Relaxed structures from a DFT study of an adlayer of TiCp on Si-terminated C49-TiSi2(021) (axes a < c < b)

They can include metastable forms and reference structures, such as a clean host or a free molecule. Learned potentials proposed many of the starting structures, and made any amorphous part.

A slab (C25H25Si60Ti35), relaxed in rev-vdW-DF2 with the first 50 atoms held:
145
Lattice="11.7086 0 0 -1.6479 11.592 0 0 0 27.5" pbc="T T F"
Si 1.822 2.099 6
Si 10.859 4.418 6
Si 8.188 6.736 6
Si 5.517 9.055 6
Si 2.845 11.373 6
Si 8.806 2.053 6.371
Si 6.135 4.371 6.371
Si 3.464 6.689 6.371
Si 0.793 9.008 6.371
Si 9.83 11.326 6.371
Ti 7.108 0.096 7.026
Ti 4.437 2.414 7.026
Ti 1.766 4.732 7.026
Ti -0.906 7.051 7.026
Ti 8.132 9.369 7.026
Ti 11.299 2.226 7.299
Ti 8.627 4.544 7.299
Ti 5.956 6.863 7.299
Ti 3.285 9.181 7.299
Ti 0.614 11.499 7.299
Si 9.6 0.269 7.954
Si 6.929 2.587 7.954
Si 4.258 4.906 7.954
Si 1.586 7.224 7.954
Si -1.085 9.543 7.954
Si 4.876 0.222 8.325
Si 2.205 2.541 8.325
Si -0.466 4.859 8.325
Si 8.571 7.177 8.325
Si 5.9 9.496 8.325
Si 0.732 0.844 9.162
Si 9.77 3.162 9.162
Si 7.098 5.481 9.162
Si 4.427 7.799 9.162
Si 1.756 10.117 9.162
Si 7.717 0.797 9.533
Si 5.045 3.115 9.533
Si 2.374 5.434 9.533
Si -0.297 7.752 9.533
Si 8.74 10.07 9.533
Ti 3.347 1.158 10.188
Ti 0.676 3.477 10.188
Ti 9.713 5.795 10.188
Ti 7.042 8.114 10.188
Ti 4.371 10.432 10.188
Ti 10.209 0.97 10.46
Ti 7.538 3.289 10.46
Ti 4.866 5.607 10.46
Ti 2.195 7.926 10.46
Ti -0.476 10.244 10.46
Si 5.863 1.322 11.11
Si 3.172 3.649 11.107
Si 0.497 5.987 11.127
Si 9.506 8.304 11.126
Si 6.871 10.621 11.136
Si 1.131 1.305 11.503
Si 10.155 3.619 11.489
Si 7.489 5.942 11.502
Si 4.835 8.244 11.499
Si 2.155 10.571 11.5
Si 6.03 4.23 12.311
Si 8.731 1.947 12.375
Si 3.385 6.568 12.397
Si 0.691 8.9 12.357
Si 9.715 11.253 12.36
Si 3.993 1.808 12.731
Si 1.269 4.197 12.718
Si 10.304 6.525 12.743
Si 7.562 8.825 12.82
Si 4.972 11.072 12.753
Ti 8.61 4.545 13.35
Ti 5.913 6.806 13.337
Ti 3.246 9.07 13.286
Ti 0.587 11.428 13.329
Ti 11.277 2.25 13.362
Ti 6.483 2.027 13.547
Ti 3.817 4.322 13.512
Ti 1.139 6.702 13.55
Ti 10.116 9.068 13.526
Ti 7.465 11.329 13.614
Si 2.15 2.303 14.131
Si 4.807 0.091 14.267
Si -0.666 4.759 14.33
Si 8.359 7.064 14.267
Si 5.691 9.425 14.416
Si 6.271 4.459 14.65
Si 9.975 11.441 14.731
Si 8.866 2.224 14.75
Si 0.757 9.079 14.778
Si 3.451 6.745 14.894
Ti 1.66 4.312 15.443
Ti 10.551 7.044 15.489
H -0.049 2.752 15.673
Ti 2.922 9.811 15.895
Ti 10.529 1.344 16.427
H 2.281 1.385 16.411
Ti 4.509 4.933 16.368
C 1.91 2.388 16.622
H 9.327 9.605 16.606
C 0.495 2.729 16.767
H 7.501 5.336 16.88
H 7.898 7.402 17.045
H 5.867 7.505 16.995
C 9.711 8.669 16.998
H 4.461 1.01 17.195
C 8.963 7.484 17.191
C 2.702 3.422 17.257
H 7.212 10.578 17.288
C 6.557 5.408 17.409
C -0.666 8.407 17.397
H 0.15 9.114 17.365
H 5.123 11.234 17.351
H 7.668 1.42 17.476
C 0.477 3.999 17.456
C 5.72 6.557 17.508
C 2.92 11.567 17.507
H 3.712 3.207 17.628
C 4.144 10.858 17.61
H -0.425 4.56 17.657
C 9.838 6.477 17.678
C 8.652 1.15 17.846
C 1.779 4.382 17.814
C -0.575 7.056 17.802
C 7.63 11.469 17.754
H 9.543 5.465 17.944
C 1.871 10.682 17.867
H 0.815 10.94 17.898
H 0.329 6.564 18.145
C 3.86 9.544 18.053
C 5.969 4.372 18.187
H 4.604 8.781 18.248
C 2.453 9.426 18.204
H 6.368 3.368 18.318
C 8.921 11.575 18.35
H 2.05 5.263 18.39
C 4.631 6.23 18.366
C 9.553 2.035 18.49
H 1.915 8.54 18.533
H 9.638 10.768 18.468
H 3.812 6.886 18.646
H 9.375 3.091 18.683
C 10.732 1.315 18.807
C 4.803 4.899 18.8
H -0.095 1.718 19.298
H 4.136 4.359 19.468

A slab (C25H25Si60Ti35, net moment 0.8 μB), relaxed in rev-vdW-DF2 with the first 50 atoms held:
145
Lattice="11.7086 0 0 -1.6479 11.592 0 0 0 27.5" pbc="T T F"
Si 1.822 2.099 6
Si 10.859 4.418 6
Si 8.188 6.736 6
Si 5.517 9.055 6
Si 2.845 11.373 6
Si 8.806 2.053 6.371
Si 6.135 4.371 6.371
Si 3.464 6.689 6.371
Si 0.793 9.008 6.371
Si 9.83 11.326 6.371
Ti 7.108 0.096 7.026
Ti 4.437 2.414 7.026
Ti 1.766 4.732 7.026
Ti -0.906 7.051 7.026
Ti 8.132 9.369 7.026
Ti 11.299 2.226 7.299
Ti 8.627 4.544 7.299
Ti 5.956 6.863 7.299
Ti 3.285 9.181 7.299
Ti 0.614 11.499 7.299
Si 9.6 0.269 7.954
Si 6.929 2.587 7.954
Si 4.258 4.906 7.954
Si 1.586 7.224 7.954
Si -1.085 9.543 7.954
Si 4.876 0.222 8.325
Si 2.205 2.541 8.325
Si -0.466 4.859 8.325
Si 8.571 7.177 8.325
Si 5.9 9.496 8.325
Si 0.732 0.844 9.162
Si 9.77 3.162 9.162
Si 7.098 5.481 9.162
Si 4.427 7.799 9.162
Si 1.756 10.117 9.162
Si 7.717 0.797 9.533
Si 5.045 3.115 9.533
Si 2.374 5.434 9.533
Si -0.297 7.752 9.533
Si 8.74 10.07 9.533
Ti 3.347 1.158 10.188
Ti 0.676 3.477 10.188
Ti 9.713 5.795 10.188
Ti 7.042 8.114 10.188
Ti 4.371 10.432 10.188
Ti 10.209 0.97 10.46
Ti 7.538 3.289 10.46
Ti 4.866 5.607 10.46
Ti 2.195 7.926 10.46
Ti -0.476 10.244 10.46
Si 5.843 1.331 11.145
Si 3.184 3.645 11.12
Si 0.479 5.968 11.101
Si 9.535 8.29 11.121
Si 6.858 10.614 11.112
Si 1.144 1.286 11.506
Si 10.172 3.614 11.505
Si 7.501 5.93 11.495
Si 4.821 8.297 11.516
Si 2.148 10.575 11.522
Si 8.707 1.923 12.307
Si 3.38 6.604 12.322
Si 9.742 11.201 12.348
Si 6.033 4.26 12.354
Si 0.684 8.895 12.359
Si 1.288 4.15 12.719
Si 10.27 6.462 12.729
Si 7.625 8.786 12.727
Si 3.943 1.834 12.805
Si 4.946 11.104 12.855
Ti 11.298 2.168 13.342
Ti 5.93 6.799 13.288
Ti 8.579 4.504 13.351
Ti 3.227 9.163 13.386
Ti 0.596 11.455 13.391
Ti 1.135 6.632 13.483
Ti 7.482 11.319 13.502
Ti 6.518 2.071 13.576
Ti 3.757 4.436 13.55
Ti 10.103 9.013 13.552
Si 2.033 2.447 14.32
Si -0.538 4.618 14.253
Si 4.824 0.109 14.432
Si 8.28 7.092 14.397
Si 5.93 9.43 14.426
Si 8.972 2.218 14.639
Si 6.148 4.502 14.728
Si 3.379 6.857 14.695
Si 0.813 8.838 14.769
Si 9.908 11.421 14.754
Ti 10.6 6.792 15.377
Ti 4.279 2.461 15.538
Ti 5.466 7.34 15.904
H 2.507 0.524 16.132
Ti 9.57 0.409 16.195
Ti -0.794 9.718 16.445
H 2.925 4.896 16.743
H 9.429 4.371 16.885
H 2.253 9.985 16.883
C 0.58 11.444 16.936
H 7.98 2.899 17.069
C 3.462 4.028 17.119
H 0.393 4.66 17.137
C 9.949 5.293 17.119
C -0.348 5.448 17.249
H 5.066 10.036 17.174
H 6.809 0.497 17.259
H 5.586 4.73 17.254
C 9.347 6.554 17.286
H 8.285 6.754 17.273
C 1.305 10.283 17.32
H 1.839 2.523 17.38
C 2.895 2.766 17.433
C 4.856 3.938 17.364
C 8.441 2.008 17.489
C -0.068 6.795 17.517
C 10.387 7.532 17.506
C 5.158 9.011 17.512
C 7.796 0.745 17.646
H 0.927 7.204 17.645
H 3.029 8.321 17.571
C 4.082 8.112 17.716
H 7.373 8.723 17.725
C 1.138 0.028 17.819
H 0.448 0.86 17.791
C 5.149 2.639 17.824
C 6.367 8.318 17.816
C 3.945 1.908 17.872
C 9.73 1.908 18.083
H 6.12 2.285 18.143
H 10.475 2.701 18.13
H 10.179 8.46 18.071
H 3.849 0.891 18.232
C 4.613 6.883 18.164
C 6.023 7 18.223
H 4.033 6.008 18.436
C 0.628 9.721 18.425
C 7.028 11.479 18.359
C 9.858 0.61 18.63
H 6.711 6.228 18.562
C -0.506 10.53 18.72
H 6.809 10.477 18.704
H 0.907 8.823 18.97
H 10.699 0.241 19.203
H -1.213 10.343 19.526

A slab (C25H25Si60Ti35), relaxed in rev-vdW-DF2 with the first 50 atoms held:
145
Lattice="11.7086 0 0 -1.6479 11.592 0 0 0 27.5" pbc="T T F"
Si 1.822 2.099 6
Si 10.859 4.418 6
Si 8.188 6.736 6
Si 5.517 9.055 6
Si 2.845 11.373 6
Si 8.806 2.053 6.371
Si 6.135 4.371 6.371
Si 3.464 6.689 6.371
Si 0.793 9.008 6.371
Si 9.83 11.326 6.371
Ti 7.108 0.096 7.026
Ti 4.437 2.414 7.026
Ti 1.766 4.732 7.026
Ti -0.906 7.051 7.026
Ti 8.132 9.369 7.026
Ti 11.299 2.226 7.299
Ti 8.627 4.544 7.299
Ti 5.956 6.863 7.299
Ti 3.285 9.181 7.299
Ti 0.614 11.499 7.299
Si 9.6 0.269 7.954
Si 6.929 2.587 7.954
Si 4.258 4.906 7.954
Si 1.586 7.224 7.954
Si -1.085 9.543 7.954
Si 4.876 0.222 8.325
Si 2.205 2.541 8.325
Si -0.466 4.859 8.325
Si 8.571 7.177 8.325
Si 5.9 9.496 8.325
Si 0.732 0.844 9.162
Si 9.77 3.162 9.162
Si 7.098 5.481 9.162
Si 4.427 7.799 9.162
Si 1.756 10.117 9.162
Si 7.717 0.797 9.533
Si 5.045 3.115 9.533
Si 2.374 5.434 9.533
Si -0.297 7.752 9.533
Si 8.74 10.07 9.533
Ti 3.347 1.158 10.188
Ti 0.676 3.477 10.188
Ti 9.713 5.795 10.188
Ti 7.042 8.114 10.188
Ti 4.371 10.432 10.188
Ti 10.209 0.97 10.46
Ti 7.538 3.289 10.46
Ti 4.866 5.607 10.46
Ti 2.195 7.926 10.46
Ti -0.476 10.244 10.46
Si 5.835 1.351 11.114
Si 3.176 3.662 11.133
Si 0.506 5.969 11.126
Si 9.535 8.275 11.132
Si 6.872 10.594 11.098
Si 1.135 1.304 11.515
Si 10.182 3.631 11.527
Si 7.499 5.941 11.536
Si 4.84 8.244 11.499
Si 2.139 10.597 11.485
Si 3.363 6.558 12.309
Si 0.703 8.904 12.321
Si 9.726 11.191 12.293
Si 8.737 1.973 12.353
Si 6.041 4.295 12.421
Si 7.626 8.786 12.729
Si 4.992 11.153 12.687
Si 3.935 1.872 12.756
Si 1.274 4.141 12.796
Si 10.312 6.444 12.789
Ti 3.242 9.185 13.269
Ti 11.281 2.136 13.377
Ti 8.576 4.506 13.401
Ti 5.921 6.84 13.424
Ti 0.565 11.457 13.387
Ti 6.519 2.048 13.548
Ti 1.129 6.71 13.549
Ti 10.201 8.967 13.545
Ti 7.452 11.353 13.503
Ti 3.752 4.412 13.583
Si 4.809 0.015 14.203
Si -0.513 4.71 14.31
Si 5.611 9.387 14.251
Si 2.061 2.417 14.366
Si 8.532 7.011 14.362
Si 3.576 6.971 14.617
Si 9.824 11.29 14.621
Si 8.942 2.08 14.724
Si 0.9 9.104 14.652
Si 6.102 4.383 14.88
Ti 7.803 9.231 15.375
Ti 4.346 2.103 15.49
Ti 10.261 3.566 16.325
H 8.182 3.569 16.358
Ti 4.36 5.555 16.44
H 10.07 5.649 16.38
Ti 7.251 6.236 16.395
H 8.253 0.199 16.723
H 0.427 1.25 16.664
H 4.163 11.188 16.714
H 1.493 3.693 16.772
C 5.237 0.462 17.03
H 1.437 6.163 17.034
H 3.022 8.33 17.009
C 7.037 10.834 17.005
H 1.494 11.264 17.05
C 8.268 4.399 17.1
C 9.239 5.471 17.106
H 5.271 9.457 17.083
C 6.343 9.607 17.15
C 3.831 0.494 17.237
H 9.214 11.306 17.249
C 5.767 1.736 17.337
H 6.818 2.008 17.293
C 0.042 2.066 17.271
C 0.626 3.362 17.336
C 8.407 10.586 17.285
C 3.243 7.39 17.512
C 7.295 8.586 17.481
C 2.38 6.258 17.569
C 8.582 9.231 17.584
C 3.486 1.787 17.682
C 4.678 2.567 17.748
H 9.545 8.775 17.78
H 2.491 2.113 17.961
H 6.997 7.668 18.003
C 10.609 2.053 18.121
H 4.75 3.563 18.165
C -0.139 4.132 18.246
C 7.39 4.602 18.2
H 9.935 1.226 18.314
C 8.989 6.247 18.257
C 4.388 7.105 18.304
C 2.991 5.288 18.403
H 6.594 3.937 18.505
H 0.033 5.173 18.506
H 9.576 7.094 18.588
H 5.163 7.814 18.565
C 10.509 3.329 18.723
H 2.584 4.316 18.661
C 4.228 5.807 18.853
C 7.828 5.752 18.888
H 9.724 3.652 19.403
H 4.915 5.316 19.539
H 7.351 6.188 19.766

A slab (C30H30Si60Ti36), relaxed in rev-vdW-DF2 with the first 50 atoms held:
156
Lattice="11.7086 0 0 -1.6479 11.592 0 0 0 27.5" pbc="T T F"
Si 1.822 2.099 6
Si 10.859 4.418 6
Si 8.188 6.736 6
Si 5.517 9.055 6
Si 2.845 11.373 6
Si 8.806 2.053 6.371
Si 6.135 4.371 6.371
Si 3.464 6.689 6.371
Si 0.793 9.008 6.371
Si 9.83 11.326 6.371
Ti 7.108 0.096 7.026
Ti 4.437 2.414 7.026
Ti 1.766 4.732 7.026
Ti -0.906 7.051 7.026
Ti 8.132 9.369 7.026
Ti 11.299 2.226 7.299
Ti 8.627 4.544 7.299
Ti 5.956 6.863 7.299
Ti 3.285 9.181 7.299
Ti 0.614 11.499 7.299
Si 9.6 0.269 7.954
Si 6.929 2.587 7.954
Si 4.258 4.906 7.954
Si 1.586 7.224 7.954
Si -1.085 9.543 7.954
Si 4.876 0.222 8.325
Si 2.205 2.541 8.325
Si -0.466 4.859 8.325
Si 8.571 7.177 8.325
Si 5.9 9.496 8.325
Si 0.732 0.844 9.162
Si 9.77 3.162 9.162
Si 7.098 5.481 9.162
Si 4.427 7.799 9.162
Si 1.756 10.117 9.162
Si 7.717 0.797 9.533
Si 5.045 3.115 9.533
Si 2.374 5.434 9.533
Si -0.297 7.752 9.533
Si 8.74 10.07 9.533
Ti 3.347 1.158 10.188
Ti 0.676 3.477 10.188
Ti 9.713 5.795 10.188
Ti 7.042 8.114 10.188
Ti 4.371 10.432 10.188
Ti 10.209 0.97 10.46
Ti 7.538 3.289 10.46
Ti 4.866 5.607 10.46
Ti 2.195 7.926 10.46
Ti -0.476 10.244 10.46
Si 5.829 1.359 11.103
Si 3.169 3.66 11.129
Si 0.495 5.976 11.121
Si 9.552 8.276 11.139
Si 6.885 10.591 11.099
Si 1.126 1.299 11.518
Si 10.174 3.628 11.528
Si 7.501 5.933 11.526
Si 4.837 8.233 11.479
Si 2.134 10.594 11.475
Si 3.352 6.553 12.302
Si 0.693 8.913 12.334
Si 8.735 1.959 12.361
Si 6.028 4.285 12.409
Si 9.766 11.209 12.414
Si 5.009 11.177 12.65
Si 7.665 8.773 12.706
Si 3.926 1.871 12.75
Si 1.244 4.157 12.774
Si 10.295 6.44 12.807
Ti 3.246 9.174 13.227
Ti 11.264 2.157 13.383
Ti 8.558 4.498 13.396
Ti 5.917 6.819 13.378
Ti 0.607 11.479 13.409
Ti 6.513 2.043 13.539
Ti 1.116 6.699 13.536
Ti 7.47 11.334 13.529
Ti 3.73 4.412 13.569
Ti 10.19 8.945 13.565
Si 5.626 9.333 14.061
Si 3.233 11.582 14.181
Si 1.99 2.49 14.347
Si -0.547 4.717 14.33
Si 8.5 7.029 14.377
Si 3.594 6.963 14.616
Si 8.914 2.09 14.74
Si 0.974 9.017 14.693
Si 6.06 4.345 14.868
Si 9.821 11.226 14.854
H 2.498 0.2 15.143
Ti 7.612 9.199 15.425
Ti 4.265 2.059 15.451
H 5.762 11.582 16.18
Ti 7.102 6.273 16.347
H 4.643 9.088 16.341
H 8.054 3.587 16.434
Ti 10.104 3.647 16.359
Ti 4.271 5.453 16.433
H 9.932 5.711 16.379
Ti 0.269 10.688 16.449
C 5.642 9.386 16.654
C 6.189 10.702 16.653
H 3.693 10.974 16.7
H -0.002 1.208 16.811
H 1.269 3.565 16.797
H 1.385 5.783 16.839
C 4.857 0.319 16.951
H 2.773 8.09 17.009
H 9.911 8.711 16.976
C 3.44 0.488 17.074
C 8.123 4.468 17.119
C 9.069 5.563 17.075
H 0.634 7.744 17.293
C 6.58 8.511 17.295
C 7.418 10.653 17.345
C 5.534 1.51 17.351
H 6.611 1.665 17.389
C -0.285 2.082 17.398
C 0.401 3.326 17.404
H 8.097 11.489 17.439
C 2.255 5.956 17.469
C 3.021 7.158 17.511
C 3.264 1.805 17.569
C -1.032 9.17 17.592
C 4.534 2.439 17.744
H 6.247 7.542 17.72
C 0.287 8.679 17.71
H 2.305 2.236 17.824
C 7.644 9.34 17.792
H 4.7 3.4 18.211
C 7.218 4.719 18.187
C 8.762 6.422 18.156
C 10.292 2.203 18.252
C -0.294 4.202 18.276
C 2.865 5.029 18.348
C -1.119 10.395 18.317
C 4.088 6.96 18.421
H 9.338 7.298 18.428
H 8.455 9.021 18.426
H 9.542 1.45 18.476
H 6.435 4.047 18.514
H -0.042 5.237 18.489
C 1.029 9.604 18.485
H 9.717 11.019 18.461
H 2.518 4.03 18.573
H 2.087 9.542 18.729
C 10.301 3.508 18.797
C 7.608 5.929 18.803
H 4.762 7.733 18.771
C 4.003 5.642 18.92
C 0.157 10.654 18.866
H 0.436 11.531 19.443
H 9.547 3.926 19.46
H 7.093 6.413 19.633
H 4.667 5.193 19.657

A slab (C30H30Si60Ti36), relaxed in rev-vdW-DF2 with the first 50 atoms held:
156
Lattice="11.7086 0 0 -1.6479 11.592 0 0 0 27.5" pbc="T T F"
Si 1.822 2.099 6
Si 10.859 4.418 6
Si 8.188 6.736 6
Si 5.517 9.055 6
Si 2.845 11.373 6
Si 8.806 2.053 6.371
Si 6.135 4.371 6.371
Si 3.464 6.689 6.371
Si 0.793 9.008 6.371
Si 9.83 11.326 6.371
Ti 7.108 0.096 7.026
Ti 4.437 2.414 7.026
Ti 1.766 4.732 7.026
Ti -0.906 7.051 7.026
Ti 8.132 9.369 7.026
Ti 11.299 2.226 7.299
Ti 8.627 4.544 7.299
Ti 5.956 6.863 7.299
Ti 3.285 9.181 7.299
Ti 0.614 11.499 7.299
Si 9.6 0.269 7.954
Si 6.929 2.587 7.954
Si 4.258 4.906 7.954
Si 1.586 7.224 7.954
Si -1.085 9.543 7.954
Si 4.876 0.222 8.325
Si 2.205 2.541 8.325
Si -0.466 4.859 8.325
Si 8.571 7.177 8.325
Si 5.9 9.496 8.325
Si 0.732 0.844 9.162
Si 9.77 3.162 9.162
Si 7.098 5.481 9.162
Si 4.427 7.799 9.162
Si 1.756 10.117 9.162
Si 7.717 0.797 9.533
Si 5.045 3.115 9.533
Si 2.374 5.434 9.533
Si -0.297 7.752 9.533
Si 8.74 10.07 9.533
Ti 3.347 1.158 10.188
Ti 0.676 3.477 10.188
Ti 9.713 5.795 10.188
Ti 7.042 8.114 10.188
Ti 4.371 10.432 10.188
Ti 10.209 0.97 10.46
Ti 7.538 3.289 10.46
Ti 4.866 5.607 10.46
Ti 2.195 7.926 10.46
Ti -0.476 10.244 10.46
Si 5.83 1.359 11.097
Si 3.166 3.664 11.124
Si 0.493 5.973 11.125
Si 9.555 8.276 11.142
Si 6.887 10.589 11.097
Si 1.126 1.292 11.522
Si 10.174 3.628 11.529
Si 7.501 5.931 11.526
Si 4.837 8.233 11.477
Si 2.123 10.595 11.477
Si 3.35 6.558 12.3
Si 0.686 8.905 12.336
Si 8.738 1.956 12.357
Si 6.026 4.284 12.406
Si 9.764 11.204 12.423
Si 3.915 1.875 12.739
Si 7.666 8.768 12.712
Si 5.012 11.175 12.651
Si 1.236 4.151 12.793
Si 10.291 6.434 12.816
Ti 3.244 9.175 13.221
Ti 11.265 2.154 13.386
Ti 8.553 4.494 13.397
Ti 5.917 6.814 13.374
Ti 0.595 11.478 13.425
Ti 6.513 2.044 13.525
Ti 1.119 6.691 13.536
Ti 7.469 11.328 13.529
Ti 3.723 4.413 13.557
Ti 10.188 8.938 13.576
Si 4.864 0.021 14.133
Si 5.632 9.328 14.051
Si 2.025 2.462 14.335
Si -0.559 4.718 14.351
Si 8.491 7.026 14.389
Si 3.599 6.971 14.617
Si 8.908 2.077 14.735
Si 0.98 9.025 14.693
Si 6.033 4.31 14.869
Si 9.798 11.203 14.876
Ti 4.298 2.08 15.467
Ti 7.596 9.195 15.457
H 2.82 0.305 15.666
H 5.711 11.562 16.178
Ti 7.051 6.259 16.34
H 4.597 9.057 16.297
H 8.026 3.579 16.365
Ti 10.048 3.652 16.364
Ti 4.23 5.408 16.4
Ti 0.068 10.51 16.445
H 9.875 5.737 16.48
C 5.584 9.364 16.638
H 3.562 10.844 16.552
C 6.126 10.681 16.661
C 4.736 0.187 16.824
C 3.304 0.41 16.815
H -0.139 1.159 16.829
H 1.175 3.502 16.795
H 1.344 5.713 16.796
C 8.059 4.437 17.085
C 8.987 5.55 17.13
H 2.724 8.018 17.05
H 9.815 8.503 17.151
C 6.507 8.486 17.296
C 5.381 1.291 17.445
C 3.117 1.694 17.429
C 11.307 2.044 17.41
C 0.317 3.272 17.418
C 2.21 5.87 17.438
H 0.584 7.638 17.391
C 7.338 10.63 17.383
C 2.971 7.073 17.525
H 8.015 11.464 17.504
H 6.449 1.391 17.624
H 2.152 2.133 17.633
H 6.16 7.513 17.703
C -1.12 9.013 17.713
C 4.376 2.216 17.831
C 0.22 8.573 17.79
C 7.555 9.313 17.826
C 7.094 4.628 18.111
C 8.609 6.353 18.234
C 10.18 2.196 18.263
H 6.294 3.939 18.346
C -0.355 4.165 18.291
C 2.82 4.913 18.287
H 4.527 3.107 18.425
C 4.033 6.847 18.434
C -1.214 10.274 18.377
H 9.407 1.464 18.48
H 2.466 3.911 18.484
H -0.076 5.193 18.503
H 8.348 8.989 18.479
C 0.964 9.557 18.487
H 9.61 10.878 18.534
H 9.152 7.222 18.584
H 2.034 9.537 18.687
C 10.222 3.498 18.81
C 7.432 5.816 18.798
H 4.706 7.608 18.812
C 3.949 5.512 18.888
C 0.079 10.6 18.852
H 0.353 11.514 19.374
H 9.479 3.934 19.472
H 4.61 5.042 19.614
H 6.868 6.258 19.618

A slab (C30H30Si60Ti36), relaxed in rev-vdW-DF2 with the first 50 atoms held:
156
Lattice="11.7086 0 0 -1.6479 11.592 0 0 0 27.5" pbc="T T F"
Si 1.822 2.099 6
Si 10.859 4.418 6
Si 8.188 6.736 6
Si 5.517 9.055 6
Si 2.845 11.373 6
Si 8.806 2.053 6.371
Si 6.135 4.371 6.371
Si 3.464 6.689 6.371
Si 0.793 9.008 6.371
Si 9.83 11.326 6.371
Ti 7.108 0.096 7.026
Ti 4.437 2.414 7.026
Ti 1.766 4.732 7.026
Ti -0.906 7.051 7.026
Ti 8.132 9.369 7.026
Ti 11.299 2.226 7.299
Ti 8.627 4.544 7.299
Ti 5.956 6.863 7.299
Ti 3.285 9.181 7.299
Ti 0.614 11.499 7.299
Si 9.6 0.269 7.954
Si 6.929 2.587 7.954
Si 4.258 4.906 7.954
Si 1.586 7.224 7.954
Si -1.085 9.543 7.954
Si 4.876 0.222 8.325
Si 2.205 2.541 8.325
Si -0.466 4.859 8.325
Si 8.571 7.177 8.325
Si 5.9 9.496 8.325
Si 0.732 0.844 9.162
Si 9.77 3.162 9.162
Si 7.098 5.481 9.162
Si 4.427 7.799 9.162
Si 1.756 10.117 9.162
Si 7.717 0.797 9.533
Si 5.045 3.115 9.533
Si 2.374 5.434 9.533
Si -0.297 7.752 9.533
Si 8.74 10.07 9.533
Ti 3.347 1.158 10.188
Ti 0.676 3.477 10.188
Ti 9.713 5.795 10.188
Ti 7.042 8.114 10.188
Ti 4.371 10.432 10.188
Ti 10.209 0.97 10.46
Ti 7.538 3.289 10.46
Ti 4.866 5.607 10.46
Ti 2.195 7.926 10.46
Ti -0.476 10.244 10.46
Si 5.84 1.338 11.098
Si 3.169 3.644 11.098
Si 0.489 5.98 11.129
Si 6.874 10.602 11.122
Si 9.543 8.293 11.156
Si 1.124 1.291 11.512
Si 10.178 3.641 11.515
Si 7.498 5.957 11.524
Si 4.83 8.232 11.49
Si 2.14 10.578 11.493
Si 3.333 6.523 12.243
Si 8.746 1.968 12.332
Si 0.678 8.901 12.349
Si 6.049 4.286 12.374
Si 9.739 11.2 12.39
Si 3.947 1.842 12.715
Si 4.975 11.136 12.725
Si 1.266 4.143 12.76
Si 7.622 8.797 12.785
Si 10.265 6.476 12.85
Ti 3.26 9.141 13.289
Ti 11.278 2.165 13.36
Ti 8.563 4.53 13.368
Ti 5.899 6.821 13.4
Ti 0.583 11.48 13.372
Ti 6.536 2.033 13.499
Ti 3.762 4.382 13.502
Ti 1.127 6.701 13.553
Ti 10.174 8.971 13.61
Ti 7.458 11.374 13.558
Si 5.662 9.335 14.211
Si 4.797 0.007 14.252
Si 2.047 2.406 14.287
Si -0.528 4.727 14.265
Si 8.428 7.123 14.434
Si 3.562 6.8 14.536
Si 8.916 2.231 14.672
Si 1.023 9.164 14.706
Si 6.182 4.305 14.797
Si 9.852 11.312 14.811
Ti 4.369 2.259 15.363
Ti 7.721 9.437 15.643
H 5.368 11.519 15.956
H 9.894 5.69 16.097
Ti 10.217 3.7 16.314
Ti 4.257 5.194 16.365
Ti 7.031 6.157 16.361
H 3.752 8.217 16.406
Ti -0.681 9.679 16.386
H 9.489 0.817 16.488
H 1.421 3.632 16.48
C 6.108 11.02 16.578
H 8.166 3.506 16.661
H 0.177 1.256 16.802
C 7.417 11.473 16.827
C 9.101 5.602 16.888
C 3.811 7.301 16.995
H 3.134 11.336 17.04
H 1.676 6.634 17.093
C 4.631 0.814 17.158
H 2.388 1.037 17.186
H 6.73 1.617 17.233
C 0.62 3.422 17.182
C 8.246 4.479 17.205
C 3.373 1.478 17.272
C 5.659 1.789 17.278
C -0.054 2.18 17.333
C 5.922 9.819 17.301
H 4.994 9.271 17.353
C 3.627 2.846 17.534
C 5.027 3.036 17.518
C 2.687 6.554 17.48
H 5.572 3.96 17.715
C 4.992 6.821 17.682
H 5.938 7.397 17.736
H 2.013 8.723 17.66
C 8.051 10.55 17.698
H 2.865 3.567 17.797
C 8.828 6.625 17.83
H 9.259 7.611 17.79
C -0.001 4.36 18.042
C 1.047 9.075 17.988
C 7.12 9.519 17.994
H 0.266 5.406 18.148
H -0.241 7.236 18.063
C -0.12 8.302 18.225
H 9.007 10.724 18.156
C 10.603 2.365 18.271
C 0.759 10.404 18.341
C 7.53 4.82 18.385
H 1.475 11.207 18.364
C 3.134 5.742 18.542
H 9.89 1.613 18.599
C 10.646 3.712 18.713
C 4.521 5.9 18.682
C 7.859 6.143 18.737
H 7.264 8.72 18.714
C -1.122 9.178 18.722
C -0.579 10.487 18.772
H 6.899 4.147 18.957
H 2.514 5.07 19.13
H 9.606 8.897 19.088
H -1.068 11.387 19.141
H 9.956 4.18 19.41
H 5.136 5.369 19.402
H 7.418 6.702 19.562
